Relaxed structures: I4/mcm Ir3Si(110) on P21/m ZrTe3(10-1)

3 cells of Ir3Si(110) on 2 of ZrTe3(10-1), with [001] along [010]; the film is strained by +0.1% and −0.2% in the plane and +0.2% along its normal. The learned potential PET-MAD placed the film on the substrate, for up to three pairs of terminations. DFT then relaxed up to 6 Å on each side of the interface, with the rest of the substrate held and the rest of the film rigid, and the same atoms of each slab alone.

The interface (72 Ir, 24 Si, 36 Te and 12 Zr atoms), relaxed in r2SCAN+rVV10:
144
Lattice="-7.9433 0 0 -3.9717 -11.0974 0 0 0 43.2" pbc="T T F"
Te -10.915 -10.473 7.23
Te -6.944 -10.473 7.23
Te -6.949 -3.204 7.269
Te -2.977 -3.204 7.269
Te -8.933 -7.397 7.466
Te -4.961 -7.397 7.466
Zr -4.961 -1.236 8.282
Zr -0.989 -1.236 8.282
Zr -6.949 -8.309 9.446
Zr -2.977 -8.309 9.446
Te -8.932 -6.175 9.946
Te -4.961 -6.175 9.946
Te -6.944 -2.605 9.997
Te -2.973 -2.605 9.997
Te -8.934 -10.272 10.439
Te -4.963 -10.272 10.439
Te -6.95 -8.081 12.595
Te -2.979 -8.081 12.595
Te -8.936 -4.812 12.858
Te -4.965 -4.812 12.858
Te -6.95 -1.102 12.885
Te -2.979 -1.102 12.885
Zr -8.936 -10.1 13.495
Zr -4.965 -10.1 13.495
Zr -6.95 -5.836 14.825
Zr -2.979 -5.836 14.825
Te -8.936 -3.737 15.435
Te -4.965 -3.737 15.435
Te -6.95 -0.027 15.461
Te -2.979 -0.027 15.461
Te -8.936 -7.855 15.725
Te -4.965 -7.855 15.725
Te -2.947 -5.751 18
Te -6.981 -5.711 18.081
Te -10.955 -9.95 18.25
Te -6.923 -9.962 18.256
Te -1.085 -2.395 18.344
Te -4.95 -2.375 18.4
Zr -8.896 -7.875 18.678
Zr -4.886 -7.772 18.662
Zr -6.967 -3.319 20.027
Te -6.811 -8.474 20.874
Te -10.831 -8.09 20.856
Zr -3.549 -2.832 20.885
Te -9.371 -4.729 21.217
Te -1.424 -0.928 21.28
Te -5.427 -5.385 21.386
Te -5.575 -0.352 21.393
Ir -5.636 -2.821 22.511
Ir -5.686 -9.991 22.718
Ir -9.6 -6.711 22.722
Ir -7.525 -4.736 23.084
Ir -3.578 -4.623 23.104
Ir -3.584 -1.027 23.053
Ir -7.541 -0.904 23.149
Ir -3.616 -8.492 23.3
Ir -7.599 -8.28 23.344
Ir -1.586 -2.821 23.415
Ir -9.458 -10.22 23.678
Ir -5.501 -6.55 23.68
Ir -9.539 -5.134 24.923
Ir -5.569 -4.193 24.942
Si -7.553 -2.82 24.863
Si -3.544 -2.826 24.897
Ir -1.641 -0.514 24.922
Si -11.514 -10.311 24.991
Si -7.546 -6.469 25.008
Si -3.549 -6.532 25.03
Ir -5.541 -1.459 24.953
Si -7.527 -10.201 25.064
Ir -5.528 -8.844 25.078
Ir -9.551 -7.917 25.07
Ir -1.577 -2.826 26.292
Ir -9.547 -10.232 26.396
Ir -5.562 -6.515 26.389
Ir -7.553 -4.667 26.829
Ir -3.575 -4.651 26.795
Ir -7.557 -0.988 26.798
Ir -3.578 -0.998 26.837
Ir -7.552 -8.38 26.851
Ir -3.58 -8.364 26.901
Ir -5.569 -10.243 27.33
Ir -9.538 -6.505 27.327
Ir -5.574 -2.827 27.317
Si -7.554 -10.255 28.693
Si -11.519 -10.194 28.685
Ir -9.498 -8.848 28.688
Ir -5.604 -7.901 28.688
Si -3.583 -6.556 28.693
Si -7.548 -6.495 28.685
Ir -5.527 -5.149 28.688
Ir -1.632 -4.202 28.688
Si -7.554 -2.857 28.693
Si -3.576 -2.796 28.685
Ir -1.555 -1.45 28.688
Ir -5.604 -0.503 28.688
Ir -5.561 -10.224 30.057
Ir -9.532 -6.525 30.057
Ir -5.561 -2.826 30.057
Ir -3.578 -8.376 30.511
Ir -7.55 -4.677 30.511
Ir -3.578 -0.978 30.511
Ir -7.55 -8.38 30.57
Ir -3.578 -4.681 30.57
Ir -7.55 -0.982 30.57
Ir -9.54 -10.224 31.026
Ir -5.568 -6.525 31.026
Ir -1.597 -2.826 31.026
Si -7.526 -10.205 32.344
Si -3.555 -6.506 32.344
Si -7.526 -2.807 32.344
Si -11.539 -10.25 32.361
Ir -5.535 -8.842 32.396
Ir -9.56 -7.911 32.397
Si -7.567 -6.551 32.361
Ir -9.506 -5.143 32.396
Ir -5.588 -4.212 32.397
Si -3.596 -2.852 32.361
Ir -5.535 -1.444 32.396
Ir -1.617 -0.513 32.397
Ir -9.523 -10.226 33.764
Ir -5.551 -6.527 33.764
Ir -1.579 -2.828 33.764
Ir -7.542 -8.374 34.211
Ir -3.571 -8.383 34.248
Ir -7.543 -4.684 34.248
Ir -3.571 -4.675 34.211
Ir -7.542 -0.976 34.211
Ir -3.571 -0.985 34.248
Ir -5.562 -10.226 34.791
Ir -9.533 -6.527 34.791
Ir -5.562 -2.828 34.791
Si -11.426 -10.221 35.929
Si -7.627 -10.241 35.943
Si -7.455 -6.522 35.929
Si -3.655 -6.542 35.943
Si -7.627 -2.843 35.943
Si -3.483 -2.823 35.929
Ir -9.508 -8.832 36.072
Ir -5.572 -7.924 36.076
Ir -5.536 -5.133 36.072
Ir -1.601 -4.225 36.076
Ir -1.564 -1.434 36.072
Ir -5.572 -0.526 36.076

The slab of P21/m ZrTe3(10-1) alone (36 Te and 12 Zr atoms), relaxed in r2SCAN+rVV10:
48
Lattice="-7.9433 0 0 -3.9717 -11.0974 0 0 0 28" pbc="T T F"
Te -10.915 -10.473 7.055
Te -6.944 -10.473 7.055
Te -6.949 -3.204 7.095
Te -2.977 -3.204 7.095
Te -8.933 -7.397 7.291
Te -4.961 -7.397 7.291
Zr -4.961 -1.236 8.107
Zr -0.989 -1.236 8.107
Zr -6.949 -8.309 9.271
Zr -2.977 -8.309 9.271
Te -8.932 -6.175 9.771
Te -4.961 -6.175 9.771
Te -6.944 -2.605 9.823
Te -2.973 -2.605 9.823
Te -8.934 -10.272 10.264
Te -4.963 -10.272 10.264
Te -6.95 -8.081 12.42
Te -2.979 -8.081 12.42
Te -8.936 -4.812 12.684
Te -4.965 -4.812 12.684
Te -6.95 -1.102 12.71
Te -2.979 -1.102 12.71
Zr -8.936 -10.1 13.321
Zr -4.965 -10.1 13.321
Zr -6.95 -5.836 14.65
Zr -2.979 -5.836 14.65
Te -8.936 -3.737 15.26
Te -4.965 -3.737 15.26
Te -6.95 -0.027 15.287
Te -2.979 -0.027 15.287
Te -8.936 -7.855 15.551
Te -4.965 -7.855 15.551
Te -6.952 -5.653 17.729
Te -2.98 -5.653 17.729
Te -10.925 -9.754 18.247
Te -6.952 -9.754 18.247
Te -4.966 -2.223 18.201
Te -0.995 -2.223 18.2
Zr -8.939 -7.608 18.703
Zr -4.968 -7.608 18.702
Zr -6.952 -3.618 19.907
Zr -2.981 -3.618 19.907
Te -10.926 -8.526 20.7
Te -6.954 -8.526 20.7
Te -4.966 -1.591 20.876
Te -0.994 -1.59 20.875
Te -8.937 -5.453 20.969
Te -4.965 -5.453 20.969

The strained slab of I4/mcm Ir3Si(110) alone (72 Ir and 24 Si atoms), relaxed in r2SCAN+rVV10:
96
Lattice="-7.9433 0 0 -3.9717 -11.0974 0 0 0 26.88" pbc="T T F"
Ir -6.319 -10.246 6.85
Ir -2.348 -6.545 6.851
Ir -6.325 -2.848 6.853
Ir -3.55 -8.924 7.092
Ir -7.552 -7.886 7.075
Ir -7.524 -5.228 7.092
Ir -3.582 -4.184 7.075
Ir -3.551 -1.527 7.091
Ir -7.554 -0.486 7.076
Ir -8.971 -10.266 7.266
Ir -5.001 -6.564 7.268
Ir -1.034 -2.867 7.279
Ir -5.525 -8.841 8.884
Ir -9.517 -7.989 8.881
Ir -9.495 -5.146 8.886
Ir -5.543 -4.29 8.882
Ir -5.523 -1.441 8.884
Ir -1.573 -0.586 8.883
Si -11.467 -10.271 9.022
Si -7.496 -6.575 9.022
Si -3.527 -2.874 9.023
Si -7.48 -10.255 9.05
Si -3.507 -6.558 9.051
Si -7.473 -2.857 9.054
Ir -9.511 -10.262 10.313
Ir -5.54 -6.563 10.312
Ir -1.567 -2.864 10.308
Ir -7.537 -8.417 10.735
Ir -3.565 -4.719 10.734
Ir -7.537 -1.019 10.735
Ir -3.566 -8.406 10.762
Ir -7.537 -4.707 10.762
Ir -3.566 -1.007 10.762
Ir -5.554 -10.261 11.253
Ir -9.525 -6.562 11.253
Ir -5.553 -2.862 11.253
Si -7.543 -10.291 12.638
Si -11.508 -10.23 12.63
Ir -9.487 -8.885 12.634
Ir -5.593 -7.937 12.633
Si -3.572 -6.592 12.638
Si -7.536 -6.531 12.63
Ir -5.515 -5.185 12.634
Ir -1.621 -4.238 12.633
Si -7.543 -2.893 12.638
Si -3.565 -2.832 12.63
Ir -1.544 -1.486 12.634
Ir -5.593 -0.539 12.633
Ir -5.55 -10.261 14.002
Ir -9.521 -6.561 14.002
Ir -5.55 -2.862 14.002
Ir -7.538 -8.416 14.515
Ir -3.567 -8.412 14.457
Ir -7.538 -4.713 14.457
Ir -3.567 -4.717 14.515
Ir -7.538 -1.018 14.515
Ir -3.567 -1.014 14.457
Ir -9.529 -10.26 14.972
Ir -5.557 -6.561 14.972
Ir -1.585 -2.862 14.972
Si -11.528 -10.287 16.306
Si -7.515 -10.242 16.289
Ir -5.524 -8.878 16.341
Ir -9.549 -7.947 16.342
Si -7.556 -6.588 16.306
Si -3.543 -6.542 16.289
Ir -9.495 -5.179 16.341
Ir -5.577 -4.248 16.342
Si -3.584 -2.888 16.306
Si -7.515 -2.843 16.289
Ir -5.523 -1.48 16.341
Ir -1.605 -0.549 16.342
Ir -9.511 -10.262 17.709
Ir -5.54 -6.563 17.709
Ir -1.568 -2.864 17.709
Ir -7.531 -8.411 18.156
Ir -3.56 -8.42 18.194
Ir -7.531 -4.72 18.194
Ir -3.559 -4.711 18.156
Ir -7.531 -1.012 18.156
Ir -3.56 -1.021 18.194
Ir -5.55 -10.263 18.736
Ir -9.522 -6.564 18.736
Ir -5.55 -2.864 18.736
Si -11.415 -10.258 19.875
Si -7.616 -10.277 19.888
Si -7.443 -6.558 19.875
Si -3.644 -6.578 19.888
Si -7.616 -2.879 19.888
Si -3.472 -2.859 19.875
Ir -9.496 -8.869 20.017
Ir -5.561 -7.96 20.021
Ir -5.525 -5.17 20.017
Ir -1.589 -4.261 20.021
Ir -1.553 -1.47 20.017
Ir -5.561 -0.562 20.021

The interface (72 Ir, 24 Si, 36 Te and 12 Zr atoms), relaxed in r2SCAN+rVV10:
144
Lattice="-7.9433 0 0 -3.9717 -11.0974 0 0 0 43.2" pbc="T T F"
Te -10.915 -10.473 6.752
Te -6.944 -10.473 6.752
Te -6.949 -3.204 6.792
Te -2.977 -3.204 6.792
Te -8.933 -7.397 6.988
Te -4.961 -7.397 6.988
Zr -4.961 -1.236 7.804
Zr -0.989 -1.236 7.804
Zr -6.949 -8.309 8.968
Zr -2.977 -8.309 8.968
Te -8.932 -6.175 9.468
Te -4.961 -6.175 9.468
Te -6.944 -2.605 9.52
Te -2.973 -2.605 9.52
Te -8.934 -10.272 9.961
Te -4.963 -10.272 9.961
Te -6.95 -8.081 12.117
Te -2.979 -8.081 12.117
Te -8.936 -4.812 12.381
Te -4.965 -4.812 12.381
Te -6.95 -1.102 12.407
Te -2.979 -1.102 12.407
Zr -8.936 -10.1 13.018
Zr -4.965 -10.1 13.018
Zr -6.95 -5.836 14.347
Zr -2.979 -5.836 14.347
Te -8.936 -3.737 14.957
Te -4.965 -3.737 14.957
Te -6.95 -0.027 14.984
Te -2.979 -0.027 14.984
Te -8.936 -7.855 15.248
Te -4.965 -7.855 15.248
Te -6.936 -5.713 17.511
Te -3.014 -5.678 17.494
Te -10.904 -9.91 17.782
Te -6.945 -9.938 17.761
Te -1.158 -2.356 18.027
Te -5.111 -2.261 17.995
Zr -4.827 -7.785 18.217
Zr -8.96 -7.743 18.276
Zr -3.3 -3.642 19.723
Zr -7.002 -3.269 19.828
Te -6.832 -8.429 20.144
Te -10.739 -8.561 20.546
Te -8.923 -5.435 20.471
Te -5.397 -5.543 20.896
Te -1.681 -1.616 21.042
Te -4.991 -0.865 21.044
Ir -7.274 -1.586 21.988
Ir -3.092 -5.03 22.077
Ir -5.097 -3.21 22.244
Ir -5.295 -10.648 22.536
Ir -9.302 -7.066 22.493
Ir -7.256 -8.856 22.55
Ir -5.24 -5.632 23.683
Si -7.166 -3.279 23.704
Ir -5.26 -0.966 23.749
Si -11.23 -10.727 23.77
Ir -9.074 -4.689 23.804
Si -3.203 -3.343 23.814
Ir -1.279 -1.962 23.79
Ir -9.382 -9.327 23.875
Ir -5.076 -8.402 23.858
Si -3.253 -6.97 23.874
Si -7.218 -6.896 23.865
Si -7.273 -10.788 23.973
Ir -5.253 -3.288 25.116
Ir -5.186 -10.73 25.221
Ir -9.216 -7.003 25.214
Ir -7.19 -8.834 25.552
Ir -3.264 -5.128 25.607
Ir -3.247 -1.479 25.624
Ir -7.184 -5.163 25.655
Ir -7.208 -1.463 25.695
Ir -3.242 -8.865 25.754
Ir -9.177 -10.714 26.132
Ir -5.211 -6.989 26.128
Ir -1.259 -3.311 26.123
Si -11.182 -10.714 27.511
Si -7.225 -10.73 27.525
Ir -5.258 -9.348 27.511
Ir -9.133 -8.37 27.511
Si -3.227 -7.051 27.529
Si -7.19 -6.946 27.511
Ir -9.213 -5.637 27.508
Ir -5.23 -4.672 27.502
Si -7.21 -3.297 27.503
Si -3.229 -3.336 27.53
Ir -5.198 -1.954 27.5
Ir -1.266 -0.985 27.518
Ir -9.192 -10.711 28.879
Ir -5.22 -7.011 28.879
Ir -1.249 -3.312 28.879
Ir -7.209 -8.863 29.333
Ir -3.237 -5.163 29.333
Ir -7.209 -1.464 29.333
Ir -3.238 -8.866 29.392
Ir -7.209 -5.167 29.392
Ir -3.238 -1.468 29.392
Ir -5.228 -10.71 29.848
Ir -9.2 -7.011 29.848
Ir -5.228 -3.312 29.848
Si -11.179 -10.68 31.212
Si -7.214 -10.741 31.22
Ir -9.158 -9.335 31.216
Ir -5.263 -8.387 31.215
Si -7.207 -6.981 31.212
Si -3.242 -7.042 31.22
Ir -5.186 -5.635 31.216
Ir -9.235 -4.688 31.215
Si -7.214 -3.343 31.22
Si -3.236 -3.282 31.212
Ir -1.214 -1.936 31.216
Ir -5.263 -0.989 31.215
Ir -5.218 -10.712 32.574
Ir -9.19 -7.013 32.574
Ir -5.218 -3.314 32.574
Ir -3.237 -8.858 32.998
Ir -7.209 -5.159 32.998
Ir -3.237 -1.46 32.998
Ir -7.208 -8.868 33.129
Ir -3.236 -5.169 33.129
Ir -7.208 -1.47 33.129
Ir -9.199 -10.711 33.527
Ir -5.228 -7.012 33.527
Ir -1.256 -3.313 33.527
Si -11.208 -10.763 34.932
Si -7.177 -10.669 34.924
Ir -5.215 -9.337 34.905
Ir -9.198 -8.391 34.906
Si -7.237 -7.064 34.932
Si -3.206 -6.97 34.924
Ir -9.187 -5.638 34.905
Ir -5.227 -4.692 34.906
Si -3.265 -3.365 34.932
Si -7.177 -3.271 34.924
Ir -5.215 -1.939 34.905
Ir -1.255 -0.993 34.906
Ir -9.191 -10.713 36.204
Ir -5.219 -7.014 36.204
Ir -1.248 -3.315 36.204
Ir -3.236 -8.867 36.468
Ir -7.207 -5.168 36.468
Ir -3.235 -1.468 36.468

The strained slab of I4/mcm Ir3Si(110) alone (72 Ir and 24 Si atoms), relaxed in r2SCAN+rVV10:
96
Lattice="-7.9433 0 0 -3.9717 -11.0974 0 0 0 28" pbc="T T F"
Ir -7.244 -8.854 6.915
Ir -3.272 -5.155 6.915
Ir -7.244 -1.456 6.915
Ir -5.258 -10.703 7.155
Ir -9.229 -7.004 7.155
Ir -5.257 -3.305 7.155
Ir -9.247 -9.329 8.424
Ir -5.241 -8.379 8.424
Ir -5.275 -5.63 8.424
Ir -9.213 -4.679 8.424
Ir -1.303 -1.931 8.424
Ir -5.242 -0.98 8.424
Si -11.185 -10.68 8.458
Si -7.277 -10.727 8.455
Si -7.213 -6.981 8.459
Si -3.305 -7.028 8.455
Si -7.276 -3.329 8.454
Si -3.241 -3.282 8.459
Ir -5.261 -10.703 9.81
Ir -9.233 -7.003 9.81
Ir -5.262 -3.304 9.81
Ir -3.273 -8.855 10.238
Ir -7.245 -5.156 10.238
Ir -3.273 -1.456 10.237
Ir -7.245 -8.851 10.323
Ir -3.274 -5.152 10.323
Ir -7.245 -1.453 10.324
Ir -9.229 -10.703 10.787
Ir -5.258 -7.003 10.787
Ir -1.286 -3.304 10.787
Ir -5.248 -9.34 12.136
Ir -9.244 -8.366 12.136
Ir -9.219 -5.641 12.136
Ir -5.272 -4.667 12.136
Ir -5.247 -1.942 12.136
Ir -1.301 -0.968 12.136
Si -11.213 -10.702 12.162
Si -7.247 -10.705 12.162
Si -7.242 -7.003 12.162
Si -3.276 -7.006 12.161
Si -7.247 -3.307 12.161
Si -3.27 -3.304 12.163
Ir -9.229 -10.702 13.516
Ir -5.258 -7.003 13.516
Ir -1.286 -3.304 13.516
Ir -7.246 -8.854 13.97
Ir -3.275 -8.857 14.029
Ir -7.246 -5.158 14.029
Ir -3.275 -5.155 13.97
Ir -7.246 -1.456 13.97
Ir -3.275 -1.459 14.029
Ir -5.265 -10.702 14.485
Ir -9.237 -7.002 14.485
Ir -5.265 -3.303 14.485
Si -11.216 -10.671 15.849
Si -7.244 -6.972 15.849
Si -3.273 -3.273 15.849
Si -7.251 -10.732 15.857
Ir -9.195 -9.326 15.852
Ir -5.3 -8.379 15.852
Si -3.28 -7.033 15.857
Ir -5.223 -5.627 15.852
Ir -9.272 -4.679 15.852
Si -7.251 -3.334 15.857
Ir -1.252 -1.927 15.852
Ir -5.3 -0.98 15.852
Ir -5.256 -10.703 17.211
Ir -9.227 -7.004 17.211
Ir -5.256 -3.305 17.211
Ir -3.274 -8.849 17.635
Ir -7.246 -5.15 17.635
Ir -3.274 -1.451 17.635
Ir -7.245 -8.859 17.765
Ir -3.273 -5.16 17.765
Ir -7.245 -1.461 17.765
Ir -9.236 -10.702 18.164
Ir -5.265 -7.003 18.164
Ir -1.293 -3.304 18.164
Ir -5.252 -9.329 19.542
Ir -9.235 -8.382 19.543
Ir -9.224 -5.629 19.542
Ir -5.264 -4.683 19.543
Ir -5.252 -1.93 19.542
Ir -1.292 -0.984 19.543
Si -11.246 -10.754 19.569
Si -7.215 -10.661 19.56
Si -7.274 -7.055 19.569
Si -3.243 -6.962 19.56
Si -3.302 -3.356 19.569
Si -7.215 -3.262 19.56
Ir -9.228 -10.704 20.841
Ir -5.256 -7.005 20.841
Ir -1.285 -3.306 20.841
Ir -3.273 -8.858 21.105
Ir -7.244 -5.159 21.105
Ir -3.273 -1.46 21.105

The interface (72 Ir, 24 Si, 36 Te and 12 Zr atoms), relaxed in r2SCAN+rVV10:
144
Lattice="-7.9433 0 0 -3.9717 -11.0974 0 0 0 43.2" pbc="T T F"
Te -10.915 -10.473 7.035
Te -6.944 -10.473 7.035
Te -6.949 -3.204 7.074
Te -2.977 -3.204 7.074
Te -8.933 -7.397 7.271
Te -4.961 -7.397 7.271
Zr -4.961 -1.236 8.086
Zr -0.989 -1.236 8.086
Zr -6.949 -8.309 9.251
Zr -2.977 -8.309 9.251
Te -8.932 -6.175 9.751
Te -4.961 -6.175 9.751
Te -6.944 -2.605 9.802
Te -2.973 -2.605 9.802
Te -8.934 -10.272 10.243
Te -4.963 -10.272 10.243
Te -6.95 -8.081 12.4
Te -2.979 -8.081 12.4
Te -8.936 -4.812 12.663
Te -4.965 -4.812 12.663
Te -6.95 -1.102 12.69
Te -2.979 -1.102 12.69
Zr -8.936 -10.1 13.3
Zr -4.965 -10.1 13.3
Zr -6.95 -5.836 14.63
Zr -2.979 -5.836 14.63
Te -8.936 -3.737 15.24
Te -4.965 -3.737 15.24
Te -6.95 -0.027 15.266
Te -2.979 -0.027 15.266
Te -8.936 -7.855 15.53
Te -4.965 -7.855 15.53
Te -6.951 -5.685 17.87
Te -2.979 -5.683 17.883
Te -10.921 -9.962 18.061
Te -4.935 -2.542 18.096
Te -1.021 -2.541 18.096
Te -6.949 -9.962 18.164
Zr -8.937 -7.761 18.562
Zr -4.962 -7.761 18.562
Zr -6.948 -3.324 20.058
Zr -2.977 -3.3 20.153
Te -10.922 -8.576 20.517
Te -6.949 -8.501 20.581
Te -8.938 -5.472 20.861
Te -4.96 -5.471 20.86
Te -4.975 -1.162 20.976
Te -0.978 -1.165 20.975
Ir -6.949 -4.795 22.714
Ir -2.978 -5.592 22.759
Ir -6.947 -1.899 22.814
Ir -2.976 -1.037 22.874
Ir -6.947 -9.318 22.954
Ir -10.925 -8.452 23.012
Si -8.797 -10.663 23.346
Si -5.095 -10.657 23.347
Si -9.086 -7.092 23.359
Si -4.818 -7.094 23.361
Si -8.745 -3.342 23.355
Si -5.15 -3.34 23.354
Ir -2.976 -3.336 24.221
Ir -10.918 -10.748 24.322
Ir -6.951 -7.025 24.303
Ir -8.936 -5.193 24.793
Ir -4.963 -5.193 24.786
Ir -4.967 -1.492 24.829
Ir -0.986 -1.488 24.818
Ir -8.928 -8.886 24.937
Ir -4.97 -8.887 24.954
Ir -6.95 -10.748 25.347
Ir -6.95 -3.347 25.329
Ir -2.978 -7.031 25.353
Ir -10.904 -9.381 26.72
Ir -6.963 -8.402 26.716
Ir -6.935 -5.666 26.67
Ir -2.99 -4.71 26.662
Ir -2.963 -1.979 26.669
Ir -6.962 -1.013 26.683
Si -8.945 -10.761 26.809
Si -4.949 -10.743 26.808
Si -8.917 -7.018 26.812
Si -4.98 -7.035 26.818
Si -8.951 -3.352 26.806
Si -4.944 -3.334 26.803
Ir -6.945 -10.74 28.085
Ir -2.974 -7.04 28.085
Ir -6.945 -3.341 28.085
Ir -4.962 -8.892 28.539
Ir -8.934 -5.192 28.539
Ir -4.962 -1.493 28.539
Ir -8.934 -8.895 28.598
Ir -4.962 -5.196 28.598
Ir -0.991 -1.497 28.598
Ir -10.924 -10.739 29.055
Ir -6.953 -7.04 29.055
Ir -2.981 -3.341 29.055
Si -4.967 -10.77 30.426
Si -8.932 -10.709 30.419
Ir -6.911 -9.364 30.422
Ir -3.017 -8.416 30.422
Si -8.939 -7.071 30.426
Si -4.96 -7.01 30.419
Ir -2.939 -5.665 30.422
Ir -6.988 -4.717 30.422
Si -4.967 -3.372 30.426
Si -8.932 -3.311 30.419
Ir -6.911 -1.965 30.422
Ir -3.017 -1.018 30.422
Ir -10.918 -10.742 31.773
Ir -6.947 -7.043 31.773
Ir -2.975 -3.343 31.773
Ir -8.934 -8.891 32.23
Ir -4.962 -5.191 32.23
Ir -0.991 -1.492 32.23
Ir -4.962 -8.896 32.281
Ir -8.934 -5.196 32.281
Ir -4.962 -1.497 32.281
Ir -6.947 -10.742 32.766
Ir -2.975 -7.043 32.766
Ir -6.947 -3.343 32.766
Ir -10.897 -9.338 34.071
Ir -6.967 -8.447 34.073
Ir -6.925 -5.639 34.071
Ir -2.995 -4.748 34.073
Ir -2.953 -1.94 34.071
Ir -6.967 -1.049 34.073
Si -8.947 -10.76 34.198
Si -4.938 -10.72 34.209
Si -4.975 -7.061 34.198
Si -8.91 -7.021 34.209
Si -8.947 -3.362 34.198
Si -4.938 -3.321 34.209
Ir -6.938 -10.744 35.499
Ir -2.966 -7.045 35.499
Ir -6.938 -3.346 35.499
Ir -4.962 -8.878 35.84
Ir -8.934 -5.179 35.84
Ir -4.962 -1.48 35.84
Ir -8.93 -8.913 35.85
Ir -4.959 -5.214 35.85
Ir -0.987 -1.515 35.85
Ir -10.941 -10.741 36.22
Ir -6.969 -7.042 36.22
Ir -2.998 -3.343 36.22

The strained slab of I4/mcm Ir3Si(110) alone (72 Ir and 24 Si atoms), relaxed in r2SCAN+rVV10:
96
Lattice="-7.9433 0 0 -3.9717 -11.0974 0 0 0 26.88" pbc="T T F"
Si -4.911 -11.058 6.885
Si -8.967 -10.44 6.923
Ir -6.613 -9.422 6.937
Ir -10.775 -8.486 6.902
Si -4.959 -7.292 6.932
Ir -7.066 -1.87 6.896
Ir -3.259 -0.931 6.947
Ir -3.182 -5.752 6.963
Ir -6.829 -4.652 6.966
Si -5.007 -3.183 6.994
Si -9.037 -6.964 7.101
Si -8.834 -3.371 7.09
Ir -6.927 -7.028 8.182
Ir -2.993 -3.342 8.163
Ir -10.923 -10.729 8.281
Ir -8.941 -5.187 8.745
Ir -8.891 -8.928 8.778
Ir -5.006 -1.532 8.837
Ir -1.028 -1.451 8.771
Ir -4.914 -8.824 8.86
Ir -4.968 -5.167 8.85
Ir -6.945 -10.734 9.246
Ir -2.93 -7.029 9.235
Ir -7.003 -3.338 9.233
Si -8.935 -10.76 10.642
Si -4.952 -10.71 10.639
Ir -10.878 -9.353 10.631
Ir -6.971 -8.402 10.614
Si -4.964 -7.035 10.606
Ir -6.952 -5.664 10.614
Ir -2.968 -4.703 10.613
Si -4.958 -3.332 10.595
Ir -2.958 -1.965 10.61
Ir -6.983 -1.015 10.628
Si -8.924 -7.019 10.667
Si -8.944 -3.338 10.677
Ir -6.943 -10.732 11.985
Ir -2.971 -7.033 11.985
Ir -6.943 -3.334 11.985
Ir -4.96 -8.884 12.439
Ir -8.932 -5.185 12.439
Ir -4.96 -1.486 12.439
Ir -8.932 -8.888 12.498
Ir -4.96 -5.189 12.498
Ir -0.989 -1.49 12.498
Ir -10.922 -10.732 12.954
Ir -6.95 -7.033 12.954
Ir -2.979 -3.334 12.954
Si -4.965 -10.763 14.326
Si -8.93 -10.702 14.318
Ir -6.909 -9.356 14.322
Ir -3.014 -8.409 14.322
Si -8.937 -7.064 14.326
Si -4.958 -7.003 14.318
Ir -2.937 -5.657 14.322
Ir -6.986 -4.71 14.322
Si -4.965 -3.365 14.326
Si -8.93 -3.303 14.318
Ir -6.909 -1.958 14.322
Ir -3.014 -1.011 14.322
Ir -10.916 -10.734 15.673
Ir -6.944 -7.035 15.673
Ir -2.972 -3.336 15.673
Ir -8.931 -8.883 16.129
Ir -4.96 -5.184 16.129
Ir -0.988 -1.485 16.129
Ir -4.96 -8.888 16.18
Ir -8.932 -5.189 16.18
Ir -4.96 -1.49 16.18
Ir -6.945 -10.734 16.666
Ir -2.973 -7.035 16.666
Ir -6.945 -3.336 16.666
Ir -10.894 -9.331 17.971
Ir -6.964 -8.44 17.973
Ir -6.923 -5.632 17.971
Ir -2.993 -4.74 17.973
Ir -2.951 -1.933 17.971
Ir -6.964 -1.041 17.973
Si -8.945 -10.753 18.098
Si -4.936 -10.712 18.109
Si -4.973 -7.053 18.098
Si -8.907 -7.013 18.109
Si -8.945 -3.354 18.098
Si -4.936 -3.314 18.109
Ir -6.935 -10.736 19.399
Ir -2.964 -7.037 19.399
Ir -6.935 -3.338 19.399
Ir -8.928 -8.905 19.75
Ir -4.96 -8.871 19.74
Ir -8.931 -5.172 19.74
Ir -4.957 -5.206 19.75
Ir -4.96 -1.473 19.74
Ir -0.985 -1.507 19.75
Ir -10.939 -10.733 20.12
Ir -6.967 -7.034 20.12
Ir -2.995 -3.335 20.12
